Relaxed structures from a DFT study of O3 adsorbed on Ru(0001) precovered with 1.9 acac per nm²

They can include metastable forms and reference structures, such as a clean host or a free molecule. Learned potentials proposed many of the starting structures, and made any amorphous part.

A slab (C15H21O9Ru100), relaxed in rev-vdW-DF2 with the first 50 atoms held:
145
Lattice="13.5531 0 0 -6.7765 11.7373 0 0 0 25" pbc="T T F"
Ru 0 1.565 6
Ru 2.711 1.565 6
Ru 5.421 1.565 6
Ru 8.132 1.565 6
Ru 10.842 1.565 6
Ru -1.355 3.912 6
Ru 1.355 3.912 6
Ru 4.066 3.912 6
Ru 6.777 3.912 6
Ru 9.487 3.912 6
Ru -2.711 6.26 6
Ru 0 6.26 6
Ru 2.711 6.26 6
Ru 5.421 6.26 6
Ru 8.132 6.26 6
Ru -4.066 8.607 6
Ru -1.355 8.607 6
Ru 1.355 8.607 6
Ru 4.066 8.607 6
Ru 6.776 8.607 6
Ru -5.421 10.955 6
Ru -2.711 10.955 6
Ru 0 10.955 6
Ru 2.711 10.955 6
Ru 5.421 10.955 6
Ru 1.355 0.782 8.138
Ru 4.066 0.782 8.138
Ru 6.777 0.782 8.138
Ru 9.487 0.782 8.138
Ru 12.198 0.782 8.138
Ru 0 3.13 8.138
Ru 2.711 3.13 8.138
Ru 5.421 3.13 8.138
Ru 8.132 3.13 8.138
Ru 10.843 3.13 8.138
Ru -1.355 5.477 8.138
Ru 1.355 5.477 8.138
Ru 4.066 5.477 8.138
Ru 6.777 5.477 8.138
Ru 9.487 5.477 8.138
Ru -2.711 7.825 8.138
Ru 0 7.825 8.138
Ru 2.711 7.825 8.138
Ru 5.421 7.825 8.138
Ru 8.132 7.825 8.138
Ru -4.066 10.172 8.138
Ru -1.355 10.172 8.138
Ru 1.355 10.172 8.138
Ru 4.066 10.172 8.138
Ru 6.777 10.172 8.138
Ru -0.015 1.567 10.248
Ru -2.708 6.264 10.239
Ru 2.728 1.572 10.255
Ru 5.422 1.569 10.3
Ru 8.124 1.568 10.289
Ru 10.837 1.567 10.276
Ru -1.355 3.918 10.277
Ru 1.36 3.908 10.265
Ru 4.069 3.928 10.289
Ru 6.776 3.91 10.281
Ru 9.477 3.912 10.284
Ru 0.001 6.248 10.253
Ru 2.711 6.268 10.268
Ru 5.418 6.251 10.278
Ru 8.134 6.263 10.283
Ru -4.054 8.595 10.275
Ru -1.362 8.596 10.294
Ru 1.367 8.603 10.257
Ru 4.069 8.607 10.276
Ru 6.781 8.628 10.275
Ru -5.401 10.945 10.253
Ru -2.715 10.961 10.287
Ru 0.005 10.961 10.276
Ru 2.709 10.956 10.277
Ru 5.431 10.972 10.262
Ru 1.352 0.807 12.281
Ru 2.694 3.131 12.31
Ru 10.87 3.111 12.309
Ru -0.008 3.16 12.32
Ru 6.8 5.519 12.332
Ru 5.475 7.822 12.307
Ru 1.385 10.112 12.322
Ru -1.312 10.151 12.313
Ru 4.106 10.17 12.296
Ru 4.011 0.76 12.376
Ru 6.769 0.757 12.355
Ru 9.511 0.779 12.352
Ru 12.214 0.803 12.376
Ru 5.383 3.149 12.367
Ru 8.137 3.167 12.415
Ru -1.301 5.415 12.368
Ru 1.308 5.427 12.404
Ru 9.431 5.431 12.374
Ru 4.033 5.533 12.355
Ru 0.024 7.829 12.367
Ru 8.08 7.829 12.388
Ru -2.689 7.862 12.438
Ru 6.77 10.206 12.412
Ru 2.783 7.888 12.473
Ru -3.958 10.143 12.468
O -2.695 6.148 13.552
O 3.233 6.581 14.081
O -3.591 8.792 14.052
O 1.883 9.011 14.098
O -3.798 11.556 14.075
H 9.638 0.142 14.181
C 1.662 0.284 14.312
O 8.701 8.011 14.253
O 12.274 0.465 14.393
O 6.898 0.822 14.422
C 2.005 5.981 14.38
C 0.726 8.279 14.375
C 7.948 1.588 14.524
O 5.472 3.228 14.473
C 0.824 6.84 14.471
C -6.051 10.873 14.47
C 7.868 3.031 14.625
C 6.095 11.023 14.591
C 6.617 3.745 14.747
C 9.239 0.928 14.92
H 4.277 9.856 14.9
H -5.63 9.954 14.899
H -0.432 10.026 14.922
H -0.027 6.366 14.97
H 2.402 2.116 15.149
H 8.734 3.526 15.072
H 5.811 5.719 15.092
H 10.051 1.615 15.174
H 2.973 4.224 15.157
C -0.233 9.005 15.292
C 1.634 1.36 15.367
H 0.645 1.838 15.403
C 2.153 4.905 15.429
H 7.592 5.602 15.37
H -1.187 8.468 15.38
H 5.786 9.032 15.405
C 5.277 10.005 15.35
H 1.225 4.329 15.539
C 6.629 5.078 15.454
H 9.028 0.244 15.763
H 0.218 9.102 16.296
H 1.857 0.92 16.358
H 2.401 5.37 16.401
H 5.113 10.384 16.376
H 6.439 4.874 16.524

A slab (C15H21O9Ru100), relaxed in rev-vdW-DF2 with the first 50 atoms held:
145
Lattice="13.5531 0 0 -6.7765 11.7373 0 0 0 25" pbc="T T F"
Ru 0 1.565 6
Ru 2.711 1.565 6
Ru 5.421 1.565 6
Ru 8.132 1.565 6
Ru 10.842 1.565 6
Ru -1.355 3.912 6
Ru 1.355 3.912 6
Ru 4.066 3.912 6
Ru 6.777 3.912 6
Ru 9.487 3.912 6
Ru -2.711 6.26 6
Ru 0 6.26 6
Ru 2.711 6.26 6
Ru 5.421 6.26 6
Ru 8.132 6.26 6
Ru -4.066 8.607 6
Ru -1.355 8.607 6
Ru 1.355 8.607 6
Ru 4.066 8.607 6
Ru 6.776 8.607 6
Ru -5.421 10.955 6
Ru -2.711 10.955 6
Ru 0 10.955 6
Ru 2.711 10.955 6
Ru 5.421 10.955 6
Ru 1.355 0.782 8.138
Ru 4.066 0.782 8.138
Ru 6.777 0.782 8.138
Ru 9.487 0.782 8.138
Ru 12.198 0.782 8.138
Ru 0 3.13 8.138
Ru 2.711 3.13 8.138
Ru 5.421 3.13 8.138
Ru 8.132 3.13 8.138
Ru 10.843 3.13 8.138
Ru -1.355 5.477 8.138
Ru 1.355 5.477 8.138
Ru 4.066 5.477 8.138
Ru 6.777 5.477 8.138
Ru 9.487 5.477 8.138
Ru -2.711 7.825 8.138
Ru 0 7.825 8.138
Ru 2.711 7.825 8.138
Ru 5.421 7.825 8.138
Ru 8.132 7.825 8.138
Ru -4.066 10.172 8.138
Ru -1.355 10.172 8.138
Ru 1.355 10.172 8.138
Ru 4.066 10.172 8.138
Ru 6.777 10.172 8.138
Ru 0.001 1.558 10.242
Ru 5.423 1.563 10.247
Ru 1.359 3.909 10.246
Ru 4.067 3.904 10.242
Ru 2.701 6.26 10.235
Ru 2.713 1.562 10.257
Ru 8.143 1.561 10.282
Ru 10.858 1.569 10.271
Ru -1.347 3.906 10.281
Ru 6.781 3.936 10.279
Ru 9.51 3.92 10.307
Ru -2.694 6.251 10.262
Ru -0.017 6.253 10.276
Ru 5.415 6.261 10.28
Ru 8.121 6.25 10.274
Ru -4.075 8.616 10.281
Ru -1.345 8.619 10.277
Ru 1.359 8.624 10.277
Ru 4.062 8.592 10.275
Ru 6.761 8.605 10.284
Ru -5.423 10.942 10.26
Ru 5.414 10.949 10.282
Ru -2.7 10.956 10.261
Ru -0.012 10.964 10.268
Ru 2.707 10.958 10.291
Ru 1.366 0.778 12.295
Ru 2.72 3.123 12.307
Ru 5.414 3.134 12.302
Ru 8.086 3.141 12.318
Ru 4.002 5.42 12.348
Ru 1.338 5.463 12.303
Ru 0.034 7.775 12.31
Ru -2.697 7.9 12.337
Ru 4.062 10.115 12.349
Ru 6.851 10.194 12.321
Ru 12.255 0.73 12.406
Ru 4.047 0.845 12.409
Ru 9.536 0.813 12.35
Ru 6.78 0.859 12.385
Ru 0.081 3.099 12.369
Ru -1.301 5.428 12.435
Ru 9.412 5.463 12.414
Ru 2.634 7.795 12.399
Ru 8.118 7.871 12.393
Ru -4.029 10.171 12.357
Ru 1.292 10.2 12.353
Ru 10.794 3.088 12.473
Ru 6.832 5.478 12.488
Ru 5.42 7.907 12.453
Ru -1.353 10.089 12.479
O -2.703 6.368 13.505
O 5.736 6.504 14.015
O 10.351 1.782 14.119
O -1.769 4.096 14.085
O 8.219 5.725 14.062
O 4.489 8.919 14.121
O -2.772 10.331 14.085
O -0.003 10.437 14.09
O 8.253 7.211 14.239
C 6.652 0.065 14.368
C 5.303 0.63 14.443
C 11.561 1.146 14.399
C -0.767 1.925 14.438
C -0.63 3.371 14.375
C 4.552 5.885 14.352
C 3.381 6.741 14.425
C 3.333 8.193 14.395
C -2.75 11.684 14.388
H 0.061 1.422 14.943
H 2.528 6.281 14.931
H 5.267 1.592 14.963
H -4.798 11.708 15.05
H 5.523 4.11 15.082
H 0.441 5.088 15.105
H 2.17 9.866 15.129
H 8.653 0.316 15.153
H 3.878 11.082 15.162
C 11.441 0.054 15.433
C 2.961 0.342 15.385
C 7.619 0.554 15.422
C 0.258 4.042 15.398
C 4.713 4.793 15.384
C 2.427 8.841 15.415
H 2.916 1.434 15.498
H 7.552 1.646 15.532
H 1.222 3.519 15.481
H 3.781 4.219 15.488
H 1.486 8.281 15.512
H 5.604 11.228 15.523
H 7.379 0.081 16.392
H 11.195 0.505 16.412
H -0.241 4.041 16.384
H 4.979 5.234 16.362
H 2.938 8.86 16.395
H -3.592 11.622 16.366

A slab (C15H21O9Ru100), relaxed in rev-vdW-DF2 with the first 50 atoms held:
145
Lattice="13.5531 0 0 -6.7765 11.7373 0 0 0 25" pbc="T T F"
Ru 0 1.565 6
Ru 2.711 1.565 6
Ru 5.421 1.565 6
Ru 8.132 1.565 6
Ru 10.842 1.565 6
Ru -1.355 3.912 6
Ru 1.355 3.912 6
Ru 4.066 3.912 6
Ru 6.777 3.912 6
Ru 9.487 3.912 6
Ru -2.711 6.26 6
Ru 0 6.26 6
Ru 2.711 6.26 6
Ru 5.421 6.26 6
Ru 8.132 6.26 6
Ru -4.066 8.607 6
Ru -1.355 8.607 6
Ru 1.355 8.607 6
Ru 4.066 8.607 6
Ru 6.776 8.607 6
Ru -5.421 10.955 6
Ru -2.711 10.955 6
Ru 0 10.955 6
Ru 2.711 10.955 6
Ru 5.421 10.955 6
Ru 1.355 0.782 8.138
Ru 4.066 0.782 8.138
Ru 6.777 0.782 8.138
Ru 9.487 0.782 8.138
Ru 12.198 0.782 8.138
Ru 0 3.13 8.138
Ru 2.711 3.13 8.138
Ru 5.421 3.13 8.138
Ru 8.132 3.13 8.138
Ru 10.843 3.13 8.138
Ru -1.355 5.477 8.138
Ru 1.355 5.477 8.138
Ru 4.066 5.477 8.138
Ru 6.777 5.477 8.138
Ru 9.487 5.477 8.138
Ru -2.711 7.825 8.138
Ru 0 7.825 8.138
Ru 2.711 7.825 8.138
Ru 5.421 7.825 8.138
Ru 8.132 7.825 8.138
Ru -4.066 10.172 8.138
Ru -1.355 10.172 8.138
Ru 1.355 10.172 8.138
Ru 4.066 10.172 8.138
Ru 6.777 10.172 8.138
Ru 9.494 3.915 10.244
Ru -4.06 8.601 10.246
Ru 0.005 1.553 10.296
Ru 2.717 1.566 10.271
Ru 5.408 1.555 10.301
Ru 8.142 1.57 10.264
Ru 10.843 1.574 10.273
Ru -1.362 3.909 10.266
Ru 1.374 3.912 10.265
Ru 4.061 3.91 10.279
Ru 6.783 3.914 10.261
Ru -2.703 6.26 10.264
Ru 0.002 6.263 10.257
Ru 2.732 6.262 10.255
Ru 5.426 6.261 10.281
Ru 8.127 6.259 10.255
Ru -1.362 8.607 10.277
Ru 1.361 8.585 10.275
Ru 4.081 8.601 10.277
Ru 6.773 8.605 10.273
Ru -5.413 10.964 10.299
Ru -2.709 10.954 10.287
Ru -0.006 10.953 10.284
Ru 2.72 10.959 10.279
Ru 5.437 10.957 10.284
Ru 6.844 0.802 12.337
Ru 5.467 3.148 12.306
Ru -0.032 3.199 12.343
Ru 1.353 5.473 12.317
Ru 6.829 5.468 12.314
Ru 9.476 5.508 12.309
Ru 2.719 7.809 12.333
Ru 8.134 7.811 12.313
Ru -0.023 7.864 12.331
Ru 1.374 10.139 12.283
Ru 4.093 10.162 12.328
Ru 6.819 10.18 12.335
Ru 1.249 0.736 12.399
Ru 4.146 0.716 12.448
Ru 9.471 0.72 12.421
Ru 12.214 0.754 12.379
Ru 2.719 3.169 12.361
Ru 8.123 3.174 12.402
Ru 10.836 3.171 12.416
Ru -1.333 5.425 12.357
Ru 4.078 5.428 12.351
Ru -2.732 7.769 12.412
Ru 5.451 7.805 12.439
Ru -4.108 10.112 12.413
Ru -1.282 10.2 12.473
O 2.657 1.591 13.521
O 10.847 0.954 14.04
O -0.343 4.481 14.016
O 8.082 0.908 14.079
O -0.748 8.862 14.069
O -2.165 11.182 14.123
O 0.944 5.189 14.233
H 3.683 10.517 14.306
C 8.131 2.271 14.364
C 10.761 2.299 14.395
C 9.435 2.912 14.448
O 2.928 7.891 14.365
C -1.937 8.207 14.383
C 4.161 8.358 14.441
C -3.166 8.981 14.437
C -3.313 10.436 14.4
O 4.282 5.322 14.466
C 5.309 7.474 14.631
C 4.269 9.78 14.93
H 6.07 2.392 15.014
H 9.426 3.869 14.979
H -3.977 8.476 14.968
C 4.976 6.138 15.117
H 5.297 10.137 15.065
H -0.881 6.499 15.18
H 6.141 7.948 15.163
H 2.396 0.355 15.304
H -0.824 2.312 15.285
C 7.073 2.698 15.356
C -1.749 7.124 15.42
C 11.706 2.628 15.526
H 7.087 3.788 15.481
H -2.644 6.488 15.485
C -4.165 11.036 15.499
H -5.114 10.489 15.589
H -1.833 3.703 15.745
H 3.711 9.848 15.883
H 7.263 2.218 16.333
H 11.367 2.081 16.424
H -1.575 7.597 16.404
C 5.399 5.765 16.508
H -3.617 10.96 16.456
H 6.481 5.928 16.633
H 5.143 4.722 16.724
H 4.891 6.425 17.23

A slab (C15H21O9Ru100), relaxed in rev-vdW-DF2 with the first 50 atoms held:
145
Lattice="13.5531 0 0 -6.7765 11.7373 0 0 0 25" pbc="T T F"
Ru 0 1.565 6
Ru 2.711 1.565 6
Ru 5.421 1.565 6
Ru 8.132 1.565 6
Ru 10.842 1.565 6
Ru -1.355 3.912 6
Ru 1.355 3.912 6
Ru 4.066 3.912 6
Ru 6.777 3.912 6
Ru 9.487 3.912 6
Ru -2.711 6.26 6
Ru 0 6.26 6
Ru 2.711 6.26 6
Ru 5.421 6.26 6
Ru 8.132 6.26 6
Ru -4.066 8.607 6
Ru -1.355 8.607 6
Ru 1.355 8.607 6
Ru 4.066 8.607 6
Ru 6.776 8.607 6
Ru -5.421 10.955 6
Ru -2.711 10.955 6
Ru 0 10.955 6
Ru 2.711 10.955 6
Ru 5.421 10.955 6
Ru 1.355 0.782 8.138
Ru 4.066 0.782 8.138
Ru 6.777 0.782 8.138
Ru 9.487 0.782 8.138
Ru 12.198 0.782 8.138
Ru 0 3.13 8.138
Ru 2.711 3.13 8.138
Ru 5.421 3.13 8.138
Ru 8.132 3.13 8.138
Ru 10.843 3.13 8.138
Ru -1.355 5.477 8.138
Ru 1.355 5.477 8.138
Ru 4.066 5.477 8.138
Ru 6.777 5.477 8.138
Ru 9.487 5.477 8.138
Ru -2.711 7.825 8.138
Ru 0 7.825 8.138
Ru 2.711 7.825 8.138
Ru 5.421 7.825 8.138
Ru 8.132 7.825 8.138
Ru -4.066 10.172 8.138
Ru -1.355 10.172 8.138
Ru 1.355 10.172 8.138
Ru 4.066 10.172 8.138
Ru 6.777 10.172 8.138
Ru 1.356 3.889 10.244
Ru 4.056 3.925 10.24
Ru -5.417 10.955 10.248
Ru -0.013 1.565 10.285
Ru 2.731 1.569 10.253
Ru 5.424 1.567 10.307
Ru 8.119 1.561 10.274
Ru 10.841 1.565 10.277
Ru -1.357 3.91 10.28
Ru 6.763 3.923 10.273
Ru 9.484 3.928 10.317
Ru 8.137 6.245 10.276
Ru -2.718 6.26 10.262
Ru -0.016 6.255 10.259
Ru 2.719 6.271 10.269
Ru 5.428 6.255 10.278
Ru -4.065 8.593 10.282
Ru -1.347 8.598 10.298
Ru 1.371 8.601 10.27
Ru 4.075 8.61 10.283
Ru 6.771 8.619 10.264
Ru -0.003 10.948 10.277
Ru -2.702 10.953 10.271
Ru 2.711 10.951 10.277
Ru 5.423 10.97 10.269
Ru 1.357 0.794 12.316
Ru 9.498 0.778 12.31
Ru 2.712 3.115 12.304
Ru 10.825 3.078 12.328
Ru 1.371 5.453 12.283
Ru 4.068 5.472 12.328
Ru 5.426 7.835 12.312
Ru 8.089 7.851 12.333
Ru -1.34 10.127 12.322
Ru -3.996 10.184 12.343
Ru 1.354 10.168 12.316
Ru 4.065 10.165 12.318
Ru 4.03 0.745 12.381
Ru 6.785 0.745 12.374
Ru 12.191 0.787 12.393
Ru 5.391 3.084 12.396
Ru 8.154 3.079 12.412
Ru -0.011 3.197 12.383
Ru -1.316 5.404 12.392
Ru 0.053 7.831 12.42
Ru 2.734 7.81 12.374
Ru -2.687 7.922 12.385
Ru 6.78 10.178 12.393
Ru 6.814 5.513 12.451
Ru 9.43 5.46 12.451
O -2.689 6.325 13.533
O 5.552 4.612 13.99
O -0.333 4.59 14.12
O 8.113 5.874 14.085
O -3.89 11.376 14.086
O 8.121 7.314 14.243
C 1.584 0.098 14.343
C 0.75 5.483 14.319
O 12.229 0.377 14.4
O 7.176 0.783 14.411
C 5.932 3.357 14.431
O 2.45 7.883 14.398
C 7.404 3.16 14.518
C 0.261 6.887 14.477
C -6.15 10.702 14.467
C 1.137 8.001 14.603
C 5.997 10.908 14.567
C 7.921 1.843 14.656
H 4.126 9.793 14.741
H 9.832 0.811 14.86
H -0.737 6.998 14.923
H 7.799 9.782 14.921
H 1.113 10.162 14.873
H 7.969 3.963 15.008
H 2.037 3.962 15.121
H 2.295 1.916 15.24
C 5.111 9.893 15.244
H 4.016 3.064 15.348
H 5.578 8.899 15.296
C 0.716 9.244 15.346
C 1.536 1.148 15.427
C 9.224 1.586 15.365
C 1.717 4.983 15.366
H 2.599 5.636 15.42
H -0.375 9.336 15.422
H 0.544 1.617 15.468
H 9.831 2.496 15.463
C 5.064 2.797 15.524
H 5.161 1.705 15.572
H 4.894 10.247 16.268
H 1.753 0.678 16.406
H 8.99 1.194 16.371
H 1.222 4.961 16.356
H 1.15 9.2 16.362
H 5.373 3.226 16.496

A slab (C15H21O9Ru100), relaxed in rev-vdW-DF2 with the first 50 atoms held:
145
Lattice="13.5531 0 0 -6.7765 11.7373 0 0 0 27.5" pbc="T T F"
Ru 0 1.565 6
Ru 2.711 1.565 6
Ru 5.421 1.565 6
Ru 8.132 1.565 6
Ru 10.842 1.565 6
Ru -1.355 3.912 6
Ru 1.355 3.912 6
Ru 4.066 3.912 6
Ru 6.777 3.912 6
Ru 9.487 3.912 6
Ru -2.711 6.26 6
Ru 0 6.26 6
Ru 2.711 6.26 6
Ru 5.421 6.26 6
Ru 8.132 6.26 6
Ru -4.066 8.607 6
Ru -1.355 8.607 6
Ru 1.355 8.607 6
Ru 4.066 8.607 6
Ru 6.776 8.607 6
Ru -5.421 10.955 6
Ru -2.711 10.955 6
Ru 0 10.955 6
Ru 2.711 10.955 6
Ru 5.421 10.955 6
Ru 1.355 0.782 8.138
Ru 4.066 0.782 8.138
Ru 6.777 0.782 8.138
Ru 9.487 0.782 8.138
Ru 12.198 0.782 8.138
Ru 0 3.13 8.138
Ru 2.711 3.13 8.138
Ru 5.421 3.13 8.138
Ru 8.132 3.13 8.138
Ru 10.843 3.13 8.138
Ru -1.355 5.477 8.138
Ru 1.355 5.477 8.138
Ru 4.066 5.477 8.138
Ru 6.777 5.477 8.138
Ru 9.487 5.477 8.138
Ru -2.711 7.825 8.138
Ru 0 7.825 8.138
Ru 2.711 7.825 8.138
Ru 5.421 7.825 8.138
Ru 8.132 7.825 8.138
Ru -4.066 10.172 8.138
Ru -1.355 10.172 8.138
Ru 1.355 10.172 8.138
Ru 4.066 10.172 8.138
Ru 6.777 10.172 8.138
Ru 10.848 1.561 10.248
Ru -1.338 3.916 10.243
Ru 9.471 3.926 10.249
Ru -0.002 1.575 10.267
Ru 2.713 1.557 10.283
Ru 5.416 1.572 10.276
Ru 8.124 1.568 10.26
Ru 1.366 3.915 10.292
Ru 4.072 3.911 10.287
Ru 6.768 3.913 10.304
Ru 0.009 6.249 10.275
Ru -2.709 6.256 10.276
Ru 2.708 6.273 10.295
Ru 5.426 6.26 10.284
Ru 8.131 6.265 10.276
Ru -4.066 8.608 10.277
Ru -1.358 8.606 10.267
Ru 1.354 8.599 10.256
Ru 4.071 8.608 10.28
Ru 6.776 8.606 10.277
Ru -5.421 10.947 10.283
Ru -2.708 10.949 10.285
Ru 2.731 10.943 10.254
Ru -0.014 10.962 10.257
Ru 5.431 10.966 10.293
Ru 1.379 0.734 12.321
Ru 4.072 0.725 12.328
Ru 6.738 0.765 12.317
Ru 9.429 0.813 12.32
Ru 10.837 3.159 12.289
Ru -1.364 5.494 12.325
Ru 1.322 5.514 12.326
Ru 4.061 5.485 12.348
Ru 9.509 5.504 12.32
Ru -2.751 7.793 12.33
Ru 5.456 7.829 12.33
Ru 8.144 7.846 12.337
Ru 6.812 10.149 12.333
Ru -4.07 10.165 12.343
Ru 1.35 10.191 12.288
Ru 12.209 0.805 12.411
Ru -0.012 3.141 12.378
Ru 2.704 3.087 12.355
Ru 5.432 3.098 12.429
Ru 8.181 3.066 12.363
Ru 6.804 5.494 12.375
Ru -0.055 7.832 12.355
Ru 2.695 7.858 12.421
Ru -1.336 10.135 12.4
Ru 4.074 10.179 12.364
O 9.189 2.024 14.08
O -0.227 9.057 14.071
C 10.493 2.541 14.303
H 2.156 3.099 14.274
C 1.042 9.611 14.326
O -0.126 2.821 14.393
C 4.268 3.848 14.44
O 4.039 5.15 14.36
O 3.929 10.062 14.402
C 11.467 1.425 14.463
O 6.952 5.308 14.483
C 2.075 8.545 14.509
C -0.683 1.622 14.589
C 5.615 3.321 14.617
C 3.457 8.852 14.664
H 1.167 0.521 14.898
H 11.071 0.494 14.891
C 3.103 3.025 14.909
H 5.376 7.879 14.908
H 1.728 7.622 14.995
H 3.351 1.973 15.091
H 5.636 2.359 15.138
C 6.609 4.276 15.119
H 9.805 4.435 15.096
H 0.205 11.453 15.079
C 10.524 3.638 15.343
C 0.164 0.633 15.351
H -2.024 4.077 15.399
C 4.396 7.959 15.422
C 0.981 10.72 15.354
H 1.945 11.239 15.427
H 6.465 11.381 15.405
H 3.996 6.954 15.584
H 2.729 3.484 15.843
H 10.265 3.225 16.337
H 0.721 10.298 16.342
H 0.315 1.021 16.375
H 4.6 8.441 16.395
H 7.622 3.035 16.509
C 7.168 4.04 16.478
H 7.914 4.799 16.735
H 6.353 4.04 17.226
O 3.888 3.105 18.077
O 4.164 3.541 19.284
O 5.229 4.274 19.408

A slab (C15H21O9Ru100), relaxed in rev-vdW-DF2 with the first 50 atoms held:
145
Lattice="13.5531 0 0 -6.7765 11.7373 0 0 0 27.5" pbc="T T F"
Ru 0 1.565 6
Ru 2.711 1.565 6
Ru 5.421 1.565 6
Ru 8.132 1.565 6
Ru 10.842 1.565 6
Ru -1.355 3.912 6
Ru 1.355 3.912 6
Ru 4.066 3.912 6
Ru 6.777 3.912 6
Ru 9.487 3.912 6
Ru -2.711 6.26 6
Ru 0 6.26 6
Ru 2.711 6.26 6
Ru 5.421 6.26 6
Ru 8.132 6.26 6
Ru -4.066 8.607 6
Ru -1.355 8.607 6
Ru 1.355 8.607 6
Ru 4.066 8.607 6
Ru 6.776 8.607 6
Ru -5.421 10.955 6
Ru -2.711 10.955 6
Ru 0 10.955 6
Ru 2.711 10.955 6
Ru 5.421 10.955 6
Ru 1.355 0.782 8.138
Ru 4.066 0.782 8.138
Ru 6.777 0.782 8.138
Ru 9.487 0.782 8.138
Ru 12.198 0.782 8.138
Ru 0 3.13 8.138
Ru 2.711 3.13 8.138
Ru 5.421 3.13 8.138
Ru 8.132 3.13 8.138
Ru 10.843 3.13 8.138
Ru -1.355 5.477 8.138
Ru 1.355 5.477 8.138
Ru 4.066 5.477 8.138
Ru 6.777 5.477 8.138
Ru 9.487 5.477 8.138
Ru -2.711 7.825 8.138
Ru 0 7.825 8.138
Ru 2.711 7.825 8.138
Ru 5.421 7.825 8.138
Ru 8.132 7.825 8.138
Ru -4.066 10.172 8.138
Ru -1.355 10.172 8.138
Ru 1.355 10.172 8.138
Ru 4.066 10.172 8.138
Ru 6.777 10.172 8.138
Ru 8.128 6.261 10.245
Ru 1.345 8.61 10.249
Ru 4.074 8.618 10.249
Ru 0.006 1.569 10.285
Ru 2.714 1.565 10.278
Ru 5.413 1.57 10.285
Ru 8.129 1.563 10.276
Ru 10.844 1.571 10.284
Ru -1.348 3.903 10.283
Ru 1.352 3.903 10.311
Ru 4.077 3.902 10.288
Ru 6.783 3.912 10.274
Ru 9.48 3.918 10.265
Ru 2.71 6.242 10.257
Ru -2.713 6.26 10.269
Ru 0.001 6.258 10.276
Ru 5.415 6.256 10.274
Ru -4.058 8.606 10.269
Ru -1.368 8.617 10.271
Ru 6.776 8.616 10.273
Ru 0.004 10.943 10.282
Ru 2.714 10.938 10.265
Ru -5.416 10.956 10.274
Ru -2.708 10.958 10.276
Ru 5.429 10.957 10.282
Ru 6.751 0.732 12.317
Ru 4.092 0.755 12.328
Ru 9.469 0.755 12.3
Ru 10.777 3.147 12.338
Ru -1.382 5.48 12.313
Ru 4.074 5.499 12.312
Ru -2.723 7.828 12.332
Ru -0.028 7.768 12.344
Ru 2.732 7.807 12.3
Ru 5.442 7.812 12.325
Ru 8.134 7.855 12.319
Ru -4.047 10.145 12.33
Ru 6.805 10.124 12.32
Ru -1.384 10.174 12.333
Ru 1.382 0.762 12.352
Ru 12.173 0.78 12.357
Ru -0.01 3.144 12.424
Ru 2.751 3.14 12.377
Ru 5.473 3.109 12.367
Ru 1.328 5.546 12.371
Ru 6.758 5.534 12.408
Ru 9.487 5.53 12.397
Ru 1.351 10.158 12.428
Ru 4.068 10.15 12.375
Ru 8.155 3.044 12.464
O 6.778 3.278 14.066
O 9.562 3.313 14.105
O 0.913 6.978 14.092
H 11.963 0.223 14.213
C 2.001 7.857 14.315
O 1.155 0.874 14.381
C 6.835 4.636 14.38
C 9.466 4.68 14.378
O 3.714 10.239 14.386
C 0.12 1.684 14.452
O 2.658 3.387 14.492
C 8.141 5.276 14.465
C 1.516 9.259 14.479
C 0.278 3.125 14.616
C 2.396 10.374 14.578
H 9.165 0.803 14.834
C 12.372 1.064 14.88
H -2.022 5.008 14.937
H 8.122 6.237 14.986
H 0.533 9.369 14.958
H 11.581 1.79 15.096
H -0.561 3.581 15.148
C 1.579 3.575 15.114
H 4.811 4.65 15.112
H 3.261 6.319 15.147
C 10.519 5.175 15.345
C 1.985 11.626 15.314
C 5.801 5.027 15.409
C 2.952 7.349 15.373
H 3.844 7.99 15.418
H 0.894 11.727 15.386
H 5.756 6.117 15.529
H -3.145 6.252 15.529
H 12.575 0.444 15.774
H 10.44 4.635 16.307
H 2.415 11.592 16.332
H 6.062 4.571 16.382
H 1.016 5.165 16.395
H 2.459 7.36 16.364
C 1.61 4.236 16.451
H 2.636 4.471 16.754
H 1.119 3.606 17.212
O -1.382 3.702 18.578
O -0.861 3.706 19.777
O 0.367 3.304 19.882
